Relaxed structures from a DFT study of these cases:
- atomic Cl on the Pt(111) surface; 2.1 Cl atoms/nm²
- subsurface interstitial Cl under the Pt(111) surface; 2.1 Cl atoms/nm²

They can include metastable forms, forms that only their symmetry keeps from distorting, and reference structures, such as a clean host or a free molecule. Many lattices were held, and may come from another functional. Learned potentials proposed many of the starting structures, and made any amorphous part.

A slab (1 Cl and 42 Pt atoms), relaxed in rev-vdW-DF2 with the first 14 atoms held:
43
Lattice="7.3901 0 0 -3.695 6.4 0 0 0 24.9" pbc="T T F"
Pt 4.223 0.61 5.5
Pt -0.528 1.524 5.5
Pt 2.111 2.438 5.5
Pt 4.751 3.352 5.5
Pt 0 4.267 5.5
Pt 2.639 5.181 5.5
Pt -2.112 6.095 5.5
Pt 5.807 0.305 7.781
Pt 1.056 1.219 7.781
Pt 3.695 2.133 7.781
Pt -1.056 3.048 7.781
Pt 1.584 3.962 7.781
Pt 4.223 4.876 7.781
Pt -0.528 5.79 7.781
Pt 2.642 0.912 10.049
Pt 0.528 2.746 10.049
Pt 3.692 6.399 10.049
Pt 5.278 1.827 10.054
Pt 3.167 3.658 10.054
Pt -1.582 4.572 10.054
Pt 1.056 5.486 10.062
Pt 4.222 0.61 12.337
Pt -0.531 1.519 12.315
Pt 2.109 2.444 12.315
Pt 4.751 3.354 12.319
Pt 0.002 4.267 12.336
Pt 2.639 5.183 12.336
Pt -2.104 6.096 12.315
Pt 5.8 0.299 14.623
Pt 1.057 1.221 14.567
Pt 3.691 2.14 14.585
Pt -1.056 3.043 14.586
Pt 1.582 3.973 14.621
Pt 4.231 4.88 14.585
Pt -0.517 5.791 14.622
Pt 0.016 0.016 16.884
Pt 2.624 0.926 16.885
Pt 5.278 1.851 16.889
Pt 0.533 2.73 16.885
Pt 3.186 3.655 16.889
Pt -1.595 4.566 16.89
Pt 1.058 5.491 16.979
Cl 1.058 5.471 19.262

A slab (1 Cl and 42 Pt atoms), relaxed in rev-vdW-DF2 with the first 14 atoms held:
43
Lattice="7.3901 0 0 -3.695 6.4 0 0 0 24.9" pbc="T T F"
Pt 4.223 0.61 5.5
Pt -0.528 1.524 5.5
Pt 2.111 2.438 5.5
Pt 4.751 3.352 5.5
Pt 0 4.267 5.5
Pt 2.639 5.181 5.5
Pt -2.112 6.095 5.5
Pt 5.807 0.305 7.781
Pt 1.056 1.219 7.781
Pt 3.695 2.133 7.781
Pt -1.056 3.048 7.781
Pt 1.584 3.962 7.781
Pt 4.223 4.876 7.781
Pt -0.528 5.79 7.781
Pt 0 0 10.057
Pt 2.638 0.916 10.052
Pt 5.278 1.827 10.053
Pt 0.526 2.742 10.054
Pt 3.168 3.657 10.052
Pt -1.583 4.573 10.054
Pt 1.057 5.485 10.054
Pt 4.223 0.608 12.319
Pt -0.526 1.524 12.331
Pt 2.108 2.438 12.319
Pt 4.751 3.355 12.319
Pt -0.001 4.267 12.331
Pt 2.637 5.184 12.331
Pt -2.114 6.093 12.33
Pt 5.803 0.319 14.607
Pt 1.066 1.212 14.606
Pt 3.693 2.134 14.586
Pt -1.06 3.04 14.595
Pt 1.589 3.964 14.595
Pt 4.208 4.869 14.606
Pt -0.536 5.796 14.595
Pt 7.386 0 16.903
Pt 2.617 0.888 16.92
Pt 5.306 1.825 16.921
Pt 0.512 2.751 16.888
Pt 3.148 3.685 16.92
Pt -1.574 4.577 16.888
Pt 1.049 5.471 16.888
Cl 3.698 2.138 18.869

A slab (1 Cl and 42 Pt atoms), relaxed in rev-vdW-DF2 with the first 14 atoms held:
43
Lattice="7.3901 0 0 -3.695 6.4 0 0 0 24.9" pbc="T T F"
Pt 4.223 0.61 5.5
Pt -0.528 1.524 5.5
Pt 2.111 2.438 5.5
Pt 4.751 3.352 5.5
Pt 0 4.267 5.5
Pt 2.639 5.181 5.5
Pt -2.112 6.095 5.5
Pt 5.807 0.305 7.781
Pt 1.056 1.219 7.781
Pt 3.695 2.133 7.781
Pt -1.056 3.048 7.781
Pt 1.584 3.962 7.781
Pt 4.223 4.876 7.781
Pt -0.528 5.79 7.781
Pt 5.285 1.838 10.034
Pt 3.684 6.395 10.044
Pt 2.643 0.917 10.062
Pt 0.536 2.733 10.053
Pt 3.165 3.653 10.06
Pt -1.574 4.577 10.065
Pt 1.055 5.475 10.066
Pt 4.233 0.582 12.314
Pt -0.538 1.519 12.306
Pt 4.785 3.348 12.318
Pt 2.646 5.155 12.336
Pt -2.109 6.074 12.335
Pt 2.117 2.421 12.351
Pt -0.003 4.281 12.373
Pt 5.823 0.216 14.596
Pt 1.007 1.194 14.588
Pt 3.786 2.136 14.589
Pt -0.994 3.027 14.635
Pt 1.55 3.939 14.616
Pt 4.2 4.779 14.628
Cl -0.685 6.266 14.991
Pt 5.298 1.715 16.924
Pt 0.473 2.674 16.926
Pt 3.219 3.625 16.941
Pt -3.641 6.324 16.929
Pt -1.58 4.439 16.978
Pt 1.143 5.363 16.989
Pt 2.708 0.77 17.134
Pt 2.082 2.426 18.929

A slab (1 Cl and 42 Pt atoms), relaxed in rev-vdW-DF2 with the first 14 atoms held:
43
Lattice="7.3901 0 0 -3.695 6.4 0 0 0 24.9" pbc="T T F"
Pt 4.223 0.61 5.5
Pt -0.528 1.524 5.5
Pt 2.111 2.438 5.5
Pt 4.751 3.352 5.5
Pt 0 4.267 5.5
Pt 2.639 5.181 5.5
Pt -2.112 6.095 5.5
Pt 5.807 0.305 7.781
Pt 1.056 1.219 7.781
Pt 3.695 2.133 7.781
Pt -1.056 3.048 7.781
Pt 1.584 3.962 7.781
Pt 4.223 4.876 7.781
Pt -0.528 5.79 7.781
Pt 1.056 5.485 10.044
Pt 2.649 0.934 10.058
Pt 5.283 1.808 10.055
Pt 0.505 2.742 10.059
Pt 3.147 3.663 10.056
Pt -1.569 4.586 10.056
Pt -3.684 6.381 10.058
Pt -0.559 1.521 12.344
Pt 2.125 2.464 12.344
Pt 4.751 3.352 12.269
Pt -2.094 6.07 12.344
Pt 4.235 0.617 12.38
Pt -0.011 4.272 12.383
Pt 2.64 5.167 12.385
Pt 1.054 1.217 14.434
Cl 4.748 3.35 14.58
Pt 1.192 3.926 14.737
Pt -0.359 6.146 14.732
Pt 2.34 6.378 14.741
Pt 3.021 2.264 15.842
Pt -0.839 2.397 15.842
Pt -2.703 5.388 15.842
Pt 1.049 5.483 17.071
Pt 7.092 0.441 17.647
Pt 2.397 0.438 17.653
Pt 1.054 2.774 17.651
Pt 3.367 4.128 17.75
Pt 4.764 1.767 17.755
Pt -1.282 4.156 17.76

A slab (1 Cl and 42 Pt atoms), relaxed in rev-vdW-DF2 with the first 14 atoms held:
43
Lattice="7.3901 0 0 -3.695 6.4 0 0 0 24.9" pbc="T T F"
Pt 4.223 0.61 5.5
Pt -0.528 1.524 5.5
Pt 2.111 2.438 5.5
Pt 4.751 3.352 5.5
Pt 0 4.267 5.5
Pt 2.639 5.181 5.5
Pt -2.112 6.095 5.5
Pt 5.807 0.305 7.781
Pt 1.056 1.219 7.781
Pt 3.695 2.133 7.781
Pt -1.056 3.048 7.781
Pt 1.584 3.962 7.781
Pt 4.223 4.876 7.781
Pt -0.528 5.79 7.781
Pt 2.639 0.915 10.063
Pt 5.278 1.827 10.052
Pt 0.53 2.743 10.052
Pt 3.167 3.658 10.053
Pt -1.584 4.574 10.052
Pt 1.057 5.486 10.053
Pt 3.695 6.399 10.053
Pt 4.221 0.62 12.339
Pt -0.519 1.521 12.317
Pt 2.104 2.432 12.34
Pt 4.744 3.347 12.316
Pt -0.002 4.276 12.315
Pt 2.639 5.182 12.322
Pt -2.102 6.093 12.339
Pt 5.809 0.309 14.591
Pt 1.043 1.192 14.63
Pt 3.677 2.16 14.63
Pt -1.056 3.049 14.567
Pt 1.58 3.966 14.589
Pt 4.222 4.876 14.59
Pt -0.498 5.796 14.629
Pt 0.052 0.07 16.91
Pt 2.639 0.917 16.941
Pt 5.297 1.831 16.882
Pt 0.518 2.761 16.881
Pt 3.2 3.582 16.909
Pt -1.593 4.557 16.881
Pt 0.971 5.499 16.908
Cl 2.64 5.186 18.742
